Relaxed structures from a DFT study of the reaction SiMe3(NMe2) → SiMe3* + NMe2* (dissociative adsorption) on bare rutile TiO2(110)

They can include metastable forms and reference structures, such as a clean host or a free molecule. Learned potentials proposed many of the starting structures, and made any amorphous part.

A slab (C5H27NO78SiTi36), relaxed in r2SCAN+rVV10 with the first 54 atoms held:
148
Lattice="10.9719 0 0 3.3121 10.4601 0 0 0 27.5" pbc="T T F"
H 0.693 0.504 6
H 3.074 2.247 6
H 5.455 3.991 6
H 7.835 5.734 6
H 10.216 7.477 6
H 12.597 9.221 6
H 6.201 1.511 6.433
O 2.484 1.582 6.391
O 4.865 3.325 6.391
H 8.581 3.255 6.433
H 10.962 4.998 6.433
O 7.245 5.068 6.391
H 2.371 6.741 6.433
O 9.626 6.812 6.391
H 4.751 8.485 6.433
O 12.007 8.555 6.391
H 7.132 10.228 6.433
O 3.415 10.299 6.391
O 6.676 0.872 7.001
O 9.057 2.615 7.001
O 11.438 4.358 7.001
O 2.846 6.102 7.001
O 5.227 7.845 7.001
O 7.608 9.588 7.001
Ti 0 0 8.27
Ti 5.486 0 8.27
O 9.032 0.152 8.27
O 4.321 1.591 8.27
Ti 2.381 1.743 8.27
Ti 7.867 1.743 8.27
O 11.413 1.895 8.27
O 6.701 3.335 8.27
Ti 4.761 3.487 8.27
Ti 10.247 3.487 8.27
O 2.821 3.639 8.27
O 9.082 5.078 8.27
Ti 1.656 5.23 8.27
Ti 7.142 5.23 8.27
O 5.202 5.382 8.27
O 11.463 6.821 8.27
Ti 4.037 6.973 8.27
Ti 9.523 6.973 8.27
O 7.583 7.125 8.27
O 2.871 8.565 8.27
Ti 6.417 8.717 8.27
Ti 11.903 8.717 8.27
O 9.963 8.869 8.27
O 5.252 10.308 8.27
O 6.676 0.872 9.538
O 9.057 2.615 9.538
O 11.438 4.358 9.538
O 2.846 6.102 9.538
O 5.227 7.845 9.538
O 7.608 9.588 9.538
O 2.396 1.735 10.291
O 4.791 3.493 10.294
O 7.158 5.228 10.309
O 9.526 6.96 10.296
O 11.921 8.71 10.294
O 3.33 10.451 10.304
Ti 3.628 2.64 11.409
Ti 10.687 7.813 11.413
O 8.643 0.699 11.549
Ti 1.215 0.873 11.462
O 4.752 1.033 11.543
O 2.422 4.186 11.547
O 11.877 6.252 11.544
O 9.572 9.422 11.547
Ti 13.1 9.575 11.466
Ti 6.685 0.871 11.61
O 11.021 2.441 11.553
O 7.124 2.76 11.555
Ti 6.029 4.406 11.575
Ti 11.446 4.36 11.602
O 9.513 4.51 11.555
O 4.795 5.937 11.567
Ti 8.281 6.054 11.577
O 7.187 7.689 11.565
O 3.284 8.004 11.555
O 5.67 9.752 11.554
Ti 9.067 2.61 11.69
Ti 2.859 6.093 11.676
Ti 5.234 7.845 11.671
Ti 7.621 9.581 11.667
O 2.407 1.732 12.822
O 4.768 3.463 12.821
O 7.16 5.222 12.833
O 9.557 6.973 12.825
O 11.919 8.708 12.834
O 3.323 10.45 12.837
O 6.712 0.875 13.527
O 9.056 2.622 13.548
O 11.433 4.353 13.526
O 2.831 6.099 13.536
O 5.223 7.859 13.53
O 7.622 9.607 13.53
Ti 10.973 0.019 14.63
Ti 2.404 1.736 14.604
Ti 4.778 3.497 14.612
Ti 9.522 6.972 14.617
Ti 11.919 8.699 14.619
Ti 7.791 1.69 14.906
O 11.443 1.872 14.887
O 2.858 3.592 14.949
Ti 10.331 3.561 14.882
O 5.178 5.319 14.908
O 7.655 7.13 14.91
O 9.065 0.118 14.96
O 4.297 1.617 14.955
O 6.665 3.335 14.981
O 9.121 5.13 14.983
Ti 1.702 5.249 15.008
O 11.457 6.859 14.971
Ti 4.053 6.976 14.992
O 2.856 8.608 14.97
Ti 6.415 8.71 14.985
O 10.008 8.831 14.959
O 5.224 10.349 14.967
Ti 8.77 10.43 14.997
Ti 7.151 5.233 15.161
O 6.683 0.871 16.051
O 11.461 4.319 16.058
O 2.865 6.102 16.089
O 5.257 7.814 16.073
O 7.605 9.58 16.08
O 9.107 2.563 16.18
N 7.043 5.37 17.036
H 10.934 0.17 17.299
H 5.68 3.799 17.329
H 8.735 6.573 17.392
H 0.934 1.649 17.491
H 7.18 7.364 17.726
C 11.021 1.119 17.844
Si 9.477 2.178 17.777
C 5.963 4.753 17.781
H 5.078 5.402 17.82
C 7.725 6.415 17.78
H 7.964 0.231 18.167
H 10.409 4.443 18.217
H 7.142 1.741 18.528
C 8.102 1.226 18.591
C 9.766 3.739 18.745
H 6.281 4.542 18.809
H 7.825 6.132 18.832
H 11.198 0.836 18.886
H 8.816 4.227 18.963
H 8.359 1.116 19.65
H 10.239 3.493 19.7

A slab (C5H27NO78SiTi36), relaxed in r2SCAN+rVV10 with the first 54 atoms held:
148
Lattice="10.9719 0 0 3.3121 10.4601 0 0 0 27.5" pbc="T T F"
H 0.693 0.504 6
H 3.074 2.247 6
H 5.455 3.991 6
H 7.835 5.734 6
H 10.216 7.477 6
H 12.597 9.221 6
H 6.201 1.511 6.433
O 2.484 1.582 6.391
O 4.865 3.325 6.391
H 8.581 3.255 6.433
H 10.962 4.998 6.433
O 7.245 5.068 6.391
H 2.371 6.741 6.433
O 9.626 6.812 6.391
H 4.751 8.485 6.433
O 12.007 8.555 6.391
H 7.132 10.228 6.433
O 3.415 10.299 6.391
O 6.676 0.872 7.001
O 9.057 2.615 7.001
O 11.438 4.358 7.001
O 2.846 6.102 7.001
O 5.227 7.845 7.001
O 7.608 9.588 7.001
Ti 0 0 8.27
Ti 5.486 0 8.27
O 9.032 0.152 8.27
O 4.321 1.591 8.27
Ti 2.381 1.743 8.27
Ti 7.867 1.743 8.27
O 11.413 1.895 8.27
O 6.701 3.335 8.27
Ti 4.761 3.487 8.27
Ti 10.247 3.487 8.27
O 2.821 3.639 8.27
O 9.082 5.078 8.27
Ti 1.656 5.23 8.27
Ti 7.142 5.23 8.27
O 5.202 5.382 8.27
O 11.463 6.821 8.27
Ti 4.037 6.973 8.27
Ti 9.523 6.973 8.27
O 7.583 7.125 8.27
O 2.871 8.565 8.27
Ti 6.417 8.717 8.27
Ti 11.903 8.717 8.27
O 9.963 8.869 8.27
O 5.252 10.308 8.27
O 6.676 0.872 9.538
O 9.057 2.615 9.538
O 11.438 4.358 9.538
O 2.846 6.102 9.538
O 5.227 7.845 9.538
O 7.608 9.588 9.538
O 2.396 1.735 10.292
O 4.791 3.493 10.293
O 7.158 5.228 10.309
O 9.525 6.96 10.296
O 11.921 8.71 10.294
O 3.329 10.451 10.305
Ti 3.629 2.639 11.408
Ti 10.688 7.812 11.412
O 8.642 0.699 11.55
Ti 1.215 0.872 11.463
O 4.751 1.033 11.543
O 2.422 4.186 11.547
O 11.877 6.252 11.543
O 9.572 9.422 11.547
Ti 13.102 9.573 11.466
Ti 6.687 0.87 11.61
O 11.021 2.441 11.553
O 7.124 2.76 11.555
Ti 6.03 4.404 11.575
Ti 11.446 4.359 11.603
O 9.513 4.51 11.555
O 4.795 5.937 11.566
Ti 8.282 6.054 11.577
O 7.187 7.689 11.566
O 3.284 8.004 11.555
O 5.67 9.752 11.554
Ti 9.068 2.609 11.692
Ti 2.86 6.092 11.674
Ti 5.236 7.843 11.671
Ti 7.621 9.581 11.668
O 2.406 1.733 12.822
O 4.767 3.464 12.821
O 7.159 5.221 12.833
O 9.557 6.973 12.825
O 11.919 8.707 12.833
O 3.324 10.451 12.839
O 6.71 0.876 13.526
O 9.057 2.622 13.548
O 11.433 4.352 13.526
O 2.831 6.099 13.535
O 5.222 7.859 13.531
O 7.622 9.608 13.53
Ti 10.973 0.018 14.633
Ti 2.404 1.737 14.604
Ti 4.777 3.498 14.612
Ti 9.521 6.973 14.616
Ti 11.918 8.7 14.618
Ti 7.789 1.689 14.905
O 11.443 1.872 14.893
O 2.858 3.593 14.948
Ti 10.331 3.559 14.884
O 5.179 5.32 14.909
O 7.655 7.131 14.909
O 9.062 0.118 14.954
O 4.297 1.617 14.956
O 6.663 3.333 14.98
O 9.12 5.129 14.981
Ti 1.702 5.251 15.006
O 11.457 6.859 14.97
Ti 4.054 6.976 14.992
O 2.855 8.609 14.972
Ti 6.415 8.71 14.985
O 10.008 8.832 14.957
O 5.225 10.35 14.967
Ti 8.77 10.431 14.996
Ti 7.153 5.231 15.158
O 6.684 0.869 16.05
O 11.462 4.321 16.057
O 2.864 6.104 16.089
O 5.259 7.814 16.074
O 7.606 9.58 16.08
O 9.104 2.562 16.182
N 7.054 5.368 17.035
H 10.793 0.076 17.282
H 5.669 3.815 17.33
H 8.775 6.525 17.4
H 0.885 1.492 17.482
H 7.237 7.369 17.692
C 10.942 1.014 17.832
Si 9.46 2.162 17.779
C 5.977 4.758 17.79
C 7.753 6.406 17.772
H 5.104 5.421 17.85
H 7.854 0.295 18.206
H 10.562 4.345 18.241
H 7.105 1.851 18.526
C 8.039 1.292 18.606
C 9.842 3.702 18.746
H 6.31 4.527 18.809
H 7.825 6.141 18.831
H 11.106 0.713 18.871
H 8.929 4.271 18.923
H 8.286 1.196 19.668
H 10.252 3.424 19.721

A slab (C5H27NO78SiTi36), relaxed in r2SCAN+rVV10 with the first 54 atoms held:
148
Lattice="10.9719 0 0 3.3121 10.4601 0 0 0 27.5" pbc="T T F"
H 0.693 0.504 6
H 3.074 2.247 6
H 5.455 3.991 6
H 7.835 5.734 6
H 10.216 7.477 6
H 12.597 9.221 6
H 6.201 1.511 6.433
O 2.484 1.582 6.391
O 4.865 3.325 6.391
H 8.581 3.255 6.433
H 10.962 4.998 6.433
O 7.245 5.068 6.391
H 2.371 6.741 6.433
O 9.626 6.812 6.391
H 4.751 8.485 6.433
O 12.007 8.555 6.391
H 7.132 10.228 6.433
O 3.415 10.298 6.391
O 6.676 0.872 7.001
O 9.057 2.615 7.001
O 11.438 4.358 7.001
O 2.846 6.102 7.001
O 5.227 7.845 7.001
O 7.608 9.588 7.001
Ti 0 0 8.27
Ti 5.486 0 8.27
O 9.032 0.152 8.27
O 4.321 1.591 8.27
Ti 2.381 1.743 8.27
Ti 7.867 1.743 8.27
O 11.413 1.895 8.27
O 6.701 3.335 8.27
Ti 4.761 3.487 8.27
Ti 10.247 3.487 8.27
O 2.822 3.639 8.27
O 9.082 5.078 8.27
Ti 1.656 5.23 8.27
Ti 7.142 5.23 8.27
O 5.202 5.382 8.27
O 11.463 6.821 8.27
Ti 4.037 6.973 8.27
Ti 9.523 6.973 8.27
O 7.583 7.125 8.27
O 2.871 8.565 8.27
Ti 6.417 8.717 8.27
Ti 11.903 8.717 8.27
O 9.964 8.869 8.27
O 5.252 10.308 8.27
O 6.676 0.872 9.538
O 9.057 2.615 9.538
O 11.438 4.358 9.538
O 2.846 6.102 9.538
O 5.227 7.845 9.538
O 7.608 9.588 9.538
O 2.395 1.736 10.293
O 4.79 3.493 10.294
O 7.156 5.228 10.309
O 9.524 6.96 10.295
O 11.921 8.712 10.293
O 3.33 10.452 10.306
Ti 3.622 2.646 11.409
Ti 10.686 7.815 11.409
Ti 1.213 0.876 11.466
O 4.75 1.033 11.542
O 2.423 4.187 11.547
O 11.876 6.252 11.542
O 9.571 9.422 11.547
Ti 13.101 9.578 11.466
O 8.642 0.699 11.553
Ti 6.681 0.874 11.607
O 11.02 2.44 11.552
O 7.123 2.761 11.553
Ti 6.027 4.408 11.576
Ti 11.442 4.361 11.608
O 9.513 4.51 11.553
O 4.795 5.938 11.567
Ti 8.279 6.056 11.577
O 7.186 7.69 11.567
O 3.284 8.006 11.554
O 5.67 9.753 11.554
Ti 9.066 2.61 11.691
Ti 2.857 6.097 11.669
Ti 5.236 7.846 11.673
Ti 7.619 9.585 11.67
O 2.403 1.734 12.828
O 4.768 3.462 12.822
O 7.16 5.221 12.833
O 9.558 6.97 12.822
O 11.918 8.703 12.827
O 3.328 10.452 12.844
O 6.7 0.884 13.525
O 9.057 2.626 13.549
O 11.43 4.346 13.524
O 2.831 6.104 13.532
O 5.221 7.864 13.531
O 7.621 9.612 13.533
Ti 10.971 0.013 14.639
Ti 2.403 1.739 14.61
Ti 4.776 3.499 14.613
Ti 9.519 6.972 14.613
Ti 11.913 8.704 14.609
O 9.057 0.122 14.921
Ti 7.785 1.693 14.895
O 11.446 1.871 14.925
O 2.856 3.596 14.949
Ti 10.33 3.556 14.897
O 5.183 5.324 14.906
O 7.656 7.136 14.906
O 10.005 8.831 14.949
O 4.296 1.619 14.964
O 6.655 3.33 14.988
O 9.111 5.128 14.987
Ti 1.701 5.258 14.998
O 11.455 6.862 14.964
Ti 4.054 6.981 14.989
O 2.85 8.611 14.973
Ti 6.418 8.711 14.99
O 5.227 10.351 14.973
Ti 8.77 10.434 14.999
Ti 7.15 5.233 15.161
O 11.456 4.341 16.05
O 6.701 0.855 16.051
O 2.865 6.107 16.084
O 5.259 7.814 16.074
O 7.609 9.581 16.085
O 9.103 2.563 16.182
N 7.044 5.381 17.038
H 0.485 0.764 17.348
H 8.843 6.428 17.342
H 5.479 4.008 17.352
H 13.31 10.198 17.38
C 10.486 0.609 17.826
Si 9.406 2.141 17.786
C 5.886 4.927 17.784
H 5.094 5.685 17.794
C 7.846 6.333 17.781
H 7.378 7.325 17.797
H 7.368 0.834 18.379
H 11.324 3.626 18.36
H 7.073 2.561 18.498
H 9.798 4.48 18.506
C 7.814 1.781 18.678
C 10.287 3.519 18.672
H 6.165 4.703 18.82
H 7.977 5.994 18.815
H 10.699 0.344 18.866
H 10.265 3.312 19.746
H 8.014 1.749 19.753
